Relaxed surfaces of Ge2AlGaSe2 (R3m)

Miller indices refer to the conventional cell with roughly a = 3.9 Å, c = 33.6 Å. A slab's termination, or an adsorbate's site, needn't be the most stable one. Unless it was free, the lattice is the bulk crystal's, which may come from another functional.

A (0001) slab (1 Al, 1 Ga, 2 Ge and 2 Se atoms), relaxed in r2SCAN+rVV10 with the first 2 atoms held:
6
Lattice="3.8628 0 0 -1.9314 3.3453 0 0 0 21.8526" pbc="T T F"
Ge 1.931 1.115 10.477
Ge 0 2.23 11.36
Se 0 0 6.966
Al 1.931 1.115 8.035
Ga 0 2.23 13.779
Se 0 0 14.878

A (0001) slab (2 Al, 2 Ga, 4 Ge and 4 Se atoms), relaxed in r2SCAN+rVV10 with the first 8 atoms held:
12
Lattice="3.8628 0 0 -1.9314 3.3453 0 0 0 33.0562" pbc="T T F"
Ge 1.931 1.115 10.477
Ge 0 2.23 11.36
Ga 0 2.23 13.777
Se 0 0 14.883
Se 0 2.23 18.174
Al 0 0 19.234
Ge 0 0 21.681
Ge 1.931 1.115 22.564
Se 0 0 6.966
Al 1.931 1.115 8.035
Ga 1.931 1.115 24.983
Se 0 2.23 26.082
